Relaxed structures: Fm-3m CaO(100) on Pnma Ca2Si(001)

10 cells of CaO(100) on 3 of Ca2Si(001), with [01-3] along [100]; the film is strained by +0.1% and −4.8% in the plane and +1.4% along its normal. The learned potential PET-MAD placed the film on the substrate, for up to three pairs of terminations. DFT then relaxed up to 6 Å on each side of the interface, with the rest of the substrate held and the rest of the film rigid, and the same atoms of each slab alone.

The interface (140 Ca, 80 O and 30 Si atoms), relaxed in r2SCAN+rVV10:
250
Lattice="0 7.5898 0 -14.427 0 0 0 0 53.76" pbc="T T F"
Ca -10.821 3.542 6.744
Ca -6.012 3.542 6.744
Ca -1.203 3.542 6.744
Si -13.227 1.941 7.373
Si -8.418 1.941 7.373
Si -3.609 1.941 7.373
Ca -13.233 6.577 7.389
Ca -8.424 6.577 7.389
Ca -3.615 6.577 7.389
Ca -10.822 1.074 8.862
Ca -6.013 1.074 8.862
Ca -1.204 1.074 8.862
Si -10.828 5.679 9.017
Si -6.019 5.679 9.017
Si -1.21 5.679 9.017
Ca -13.226 3.678 9.766
Ca -8.417 3.678 9.766
Ca -3.608 3.678 9.766
Ca -13.221 7.482 11.035
Ca -8.412 7.482 11.035
Ca -3.603 7.482 11.035
Si -10.82 1.921 11.708
Si -6.011 1.921 11.708
Si -1.202 1.921 11.708
Ca -10.82 4.967 11.968
Ca -6.011 4.967 11.968
Ca -1.202 4.967 11.968
Ca -13.225 2.623 13.32
Ca -8.416 2.623 13.32
Ca -3.607 2.623 13.32
Si -13.225 5.669 13.581
Si -8.416 5.669 13.581
Si -3.607 5.669 13.581
Ca -10.82 0.145 14.251
Ca -6.011 0.145 14.251
Ca -1.202 0.145 14.251
Ca -10.82 3.94 15.536
Ca -6.011 3.94 15.536
Ca -1.202 3.94 15.536
Si -13.225 1.874 16.207
Si -8.416 1.874 16.207
Si -3.607 1.874 16.207
Ca -13.225 6.418 16.467
Ca -8.416 6.418 16.467
Ca -3.607 6.418 16.467
Ca -10.82 1.172 17.82
Ca -6.011 1.172 17.82
Ca -1.202 1.172 17.82
Si -10.82 5.716 18.08
Si -6.011 5.716 18.08
Si -1.202 5.716 18.08
Ca -13.225 3.65 18.75
Ca -8.416 3.65 18.75
Ca -3.607 3.65 18.75
Ca -13.225 7.444 20.035
Ca -8.416 7.444 20.035
Ca -3.607 7.444 20.035
Si -10.82 1.921 20.706
Si -6.011 1.921 20.706
Si -1.202 1.921 20.706
Ca -10.82 4.967 20.966
Ca -6.011 4.967 20.966
Ca -1.202 4.967 20.966
Ca -13.225 2.623 22.319
Ca -8.416 2.623 22.319
Ca -3.607 2.623 22.319
Si -13.225 5.669 22.579
Si -8.416 5.669 22.579
Si -3.607 5.669 22.579
Ca -10.737 0.1 23.223
Ca -6.075 0.117 23.256
Ca -1.227 0.158 23.274
Ca -10.839 3.944 24.495
Ca -1.185 4.003 24.477
Ca -5.997 3.853 24.555
Si -8.365 1.767 25.184
Si -13.233 2.002 25.234
Si -3.557 1.91 25.281
Ca -3.624 6.536 25.407
Ca -13.239 6.582 25.367
Ca -8.368 6.436 25.549
Ca -10.934 1.022 26.75
Si -10.814 5.622 26.904
Si -1.236 5.83 26.895
Ca -1.062 1.333 27.015
Si -6.011 5.549 27.05
Ca -5.744 0.94 27.157
Ca -8.36 3.534 27.446
Ca -3.567 3.946 27.45
Ca -13.351 4.274 27.568
O -0.768 2.104 29.431
O -8.054 2.434 29.612
O -5.184 0.825 29.76
O -3.649 3.763 29.812
Ca -4.444 6.1 29.849
Ca -0.031 7.408 29.831
Ca -1.484 4.585 29.904
Ca -11.516 6.02 29.907
Ca -7.319 7.445 29.89
Ca -2.942 1.424 29.996
Ca -5.89 3.127 30.025
O -13.681 5.087 29.977
O -12.296 0.669 30.142
Ca -10.128 1.481 30.18
Ca -13.016 2.841 30.215
Ca -8.782 4.635 30.228
O -2.251 6.815 30.231
O -10.893 3.675 30.26
O -6.587 5.31 30.337
O -9.424 6.857 30.306
Ca -5.11 0.716 32.429
O -2.953 1.517 32.391
O -5.821 2.981 32.425
Ca -3.67 3.791 32.41
O -1.486 4.451 32.401
Ca -13.756 5.263 32.423
O -7.261 0.029 32.486
Ca -12.315 0.644 32.485
O -10.135 1.492 32.517
Ca -7.979 2.245 32.54
Ca -0.796 2.197 32.542
O -13.086 2.946 32.495
Ca -10.901 3.763 32.535
O -8.715 4.492 32.537
Ca -6.539 5.317 32.531
O -11.609 6.011 32.533
O -4.381 6.048 32.494
Ca -9.433 6.806 32.54
Ca -2.22 6.772 32.455
O -0.058 7.542 32.452
O -12.321 0.715 34.905
O -5.107 0.715 34.905
Ca -10.157 1.474 34.905
Ca -2.943 1.474 34.905
O -7.993 2.233 34.905
O -0.779 2.233 34.905
Ca -13.042 2.992 34.905
Ca -5.829 2.992 34.905
O -10.878 3.751 34.905
O -3.665 3.751 34.905
Ca -8.714 4.51 34.905
Ca -1.501 4.51 34.905
O -13.764 5.269 34.905
O -6.55 5.269 34.905
Ca -11.6 6.028 34.905
Ca -4.386 6.028 34.905
O -9.435 6.787 34.905
O -2.222 6.787 34.905
Ca -7.271 7.546 34.905
Ca -0.058 7.546 34.905
Ca -12.321 0.715 37.336
Ca -5.107 0.715 37.336
O -10.157 1.474 37.336
O -2.943 1.474 37.336
Ca -7.993 2.233 37.336
Ca -0.779 2.233 37.336
O -13.042 2.992 37.336
O -5.829 2.992 37.336
Ca -10.878 3.751 37.336
Ca -3.665 3.751 37.336
O -8.714 4.51 37.336
O -1.501 4.51 37.336
Ca -13.764 5.269 37.336
Ca -6.55 5.269 37.336
O -11.6 6.028 37.336
O -4.386 6.028 37.336
Ca -9.435 6.787 37.336
Ca -2.222 6.787 37.336
O -7.271 7.546 37.336
O -0.058 7.546 37.336
O -12.321 0.715 39.766
O -5.107 0.715 39.766
Ca -10.157 1.474 39.766
Ca -2.943 1.474 39.766
O -7.993 2.233 39.766
O -0.779 2.233 39.766
Ca -13.042 2.992 39.766
Ca -5.829 2.992 39.766
O -10.878 3.751 39.766
O -3.665 3.751 39.766
Ca -8.714 4.51 39.766
Ca -1.501 4.51 39.766
O -13.764 5.269 39.766
O -6.55 5.269 39.766
Ca -11.6 6.028 39.766
Ca -4.386 6.028 39.766
O -9.435 6.787 39.766
O -2.222 6.787 39.766
Ca -7.271 7.546 39.766
Ca -0.058 7.546 39.766
Ca -12.321 0.715 42.197
Ca -5.107 0.715 42.197
O -10.157 1.474 42.197
O -2.943 1.474 42.197
Ca -7.993 2.233 42.197
Ca -0.779 2.233 42.197
O -13.042 2.992 42.197
O -5.829 2.992 42.197
Ca -10.878 3.751 42.197
Ca -3.665 3.751 42.197
O -8.714 4.51 42.197
O -1.501 4.51 42.197
Ca -13.764 5.269 42.197
Ca -6.55 5.269 42.197
O -11.6 6.028 42.197
O -4.386 6.028 42.197
Ca -9.435 6.787 42.197
Ca -2.222 6.787 42.197
O -7.271 7.546 42.197
O -0.058 7.546 42.197
O -12.32 0.716 44.603
O -5.107 0.716 44.603
Ca -10.155 1.476 44.617
Ca -2.941 1.476 44.617
O -7.992 2.233 44.603
O -0.779 2.233 44.603
Ca -13.04 2.994 44.617
Ca -5.827 2.994 44.617
O -10.877 3.751 44.603
O -3.664 3.751 44.603
Ca -8.712 4.512 44.617
Ca -1.498 4.512 44.617
O -13.763 5.269 44.603
O -6.549 5.269 44.603
Ca -11.597 6.03 44.617
Ca -4.384 6.03 44.617
O -9.435 6.787 44.603
O -2.221 6.787 44.603
Ca -7.269 7.548 44.617
Ca -0.056 7.548 44.617
Ca -12.32 0.715 47.024
Ca -5.107 0.715 47.024
O -10.156 1.473 46.982
O -2.943 1.473 46.982
Ca -7.992 2.233 47.024
Ca -0.779 2.233 47.024
O -13.041 2.991 46.982
O -5.828 2.991 46.982
Ca -10.878 3.751 47.024
Ca -3.664 3.751 47.024
O -8.713 4.508 46.982
O -1.5 4.508 46.982
Ca -13.763 5.269 47.024
Ca -6.55 5.269 47.024
O -11.599 6.027 46.982
O -4.385 6.027 46.982
Ca -9.435 6.787 47.024
Ca -2.221 6.787 47.024
O -7.271 7.545 46.982
O -0.057 7.545 46.982

The strained slab of Fm-3m CaO(100) alone (80 Ca and 80 O atoms), relaxed in r2SCAN+rVV10:
160
Lattice="0 7.5898 0 -14.427 0 0 0 0 30.24" pbc="T T F"
O -12.303 0.718 6.688
O -5.09 0.719 6.688
Ca -10.139 1.478 6.662
Ca -2.926 1.478 6.663
O -7.975 2.236 6.688
O -0.762 2.236 6.688
Ca -13.024 2.996 6.663
Ca -5.811 2.996 6.662
O -10.86 3.754 6.688
O -3.647 3.754 6.688
Ca -8.696 4.514 6.663
Ca -1.483 4.513 6.662
O -13.746 5.272 6.688
O -6.532 5.272 6.688
Ca -11.582 6.032 6.662
Ca -4.368 6.032 6.663
O -9.418 6.79 6.688
O -2.204 6.79 6.688
Ca -7.254 7.55 6.662
Ca -0.04 7.55 6.663
O -10.139 1.478 9.047
O -2.926 1.478 9.047
O -13.025 2.996 9.047
O -5.811 2.996 9.047
O -8.697 4.514 9.047
O -1.483 4.514 9.047
O -11.582 6.032 9.047
O -4.368 6.032 9.047
O -7.254 7.55 9.047
O -0.04 7.55 9.047
Ca -12.303 0.719 9.058
Ca -5.09 0.719 9.058
Ca -7.975 2.236 9.058
Ca -0.762 2.237 9.058
Ca -10.861 3.755 9.058
Ca -3.647 3.755 9.058
Ca -13.746 5.273 9.058
Ca -6.533 5.273 9.058
Ca -9.418 6.791 9.057
Ca -2.204 6.79 9.058
O -12.303 0.719 11.472
O -5.09 0.719 11.472
Ca -10.139 1.478 11.472
Ca -2.926 1.478 11.472
O -7.975 2.237 11.472
O -0.762 2.237 11.472
Ca -13.025 2.996 11.472
Ca -5.811 2.996 11.472
O -10.861 3.755 11.472
O -3.647 3.755 11.472
Ca -8.697 4.514 11.472
Ca -1.483 4.514 11.472
O -13.746 5.273 11.472
O -6.533 5.273 11.472
Ca -11.582 6.032 11.472
Ca -4.368 6.032 11.472
O -9.418 6.791 11.472
O -2.204 6.791 11.472
Ca -7.254 7.55 11.472
Ca -0.04 7.55 11.472
Ca -12.303 0.719 13.903
Ca -5.09 0.719 13.903
O -10.139 1.478 13.903
O -2.926 1.478 13.903
Ca -7.975 2.237 13.903
Ca -0.762 2.237 13.903
O -13.025 2.996 13.903
O -5.811 2.996 13.903
Ca -10.861 3.755 13.903
Ca -3.647 3.755 13.903
O -8.697 4.514 13.903
O -1.483 4.514 13.903
Ca -13.746 5.273 13.903
Ca -6.533 5.273 13.903
O -11.582 6.032 13.903
O -4.368 6.032 13.903
Ca -9.418 6.791 13.903
Ca -2.204 6.791 13.903
O -7.254 7.55 13.903
O -0.04 7.55 13.903
O -12.303 0.719 16.333
O -5.09 0.719 16.333
Ca -10.139 1.478 16.333
Ca -2.926 1.478 16.333
O -7.975 2.237 16.333
O -0.762 2.237 16.333
Ca -13.025 2.996 16.333
Ca -5.811 2.996 16.333
O -10.861 3.755 16.333
O -3.647 3.755 16.333
Ca -8.697 4.514 16.333
Ca -1.483 4.514 16.333
O -13.746 5.273 16.333
O -6.533 5.273 16.333
Ca -11.582 6.032 16.333
Ca -4.368 6.032 16.333
O -9.418 6.791 16.333
O -2.204 6.791 16.333
Ca -7.254 7.55 16.333
Ca -0.04 7.55 16.333
Ca -12.303 0.719 18.764
Ca -5.09 0.719 18.764
O -10.139 1.478 18.764
O -2.926 1.478 18.764
Ca -7.975 2.237 18.764
Ca -0.762 2.237 18.764
O -13.025 2.996 18.764
O -5.811 2.996 18.764
Ca -10.861 3.755 18.764
Ca -3.647 3.755 18.764
O -8.697 4.514 18.764
O -1.483 4.514 18.764
Ca -13.746 5.273 18.764
Ca -6.533 5.273 18.764
O -11.582 6.032 18.764
O -4.368 6.032 18.764
Ca -9.418 6.791 18.764
Ca -2.204 6.791 18.764
O -7.254 7.55 18.764
O -0.04 7.55 18.764
O -12.303 0.719 21.17
O -5.089 0.719 21.17
Ca -10.137 1.48 21.184
Ca -2.924 1.48 21.184
O -7.974 2.237 21.17
O -0.761 2.237 21.17
Ca -13.023 2.998 21.184
Ca -5.809 2.998 21.184
O -10.86 3.755 21.17
O -3.646 3.755 21.17
Ca -8.694 4.516 21.184
Ca -1.481 4.516 21.184
O -13.745 5.273 21.17
O -6.532 5.273 21.17
Ca -11.58 6.034 21.184
Ca -4.366 6.034 21.184
O -9.417 6.791 21.17
O -2.204 6.791 21.17
Ca -7.252 7.552 21.184
Ca -0.038 7.552 21.184
O -10.139 1.476 23.549
O -2.925 1.476 23.549
O -13.024 2.994 23.549
O -5.81 2.994 23.549
O -8.696 4.512 23.549
O -1.482 4.512 23.549
O -11.581 6.03 23.549
O -4.368 6.03 23.549
O -7.253 7.548 23.549
O -0.04 7.548 23.549
Ca -12.303 0.719 23.591
Ca -5.089 0.719 23.591
Ca -7.975 2.237 23.591
Ca -0.761 2.237 23.591
Ca -10.86 3.755 23.591
Ca -3.647 3.755 23.591
Ca -13.745 5.273 23.591
Ca -6.532 5.273 23.591
Ca -9.417 6.791 23.591
Ca -2.204 6.791 23.591
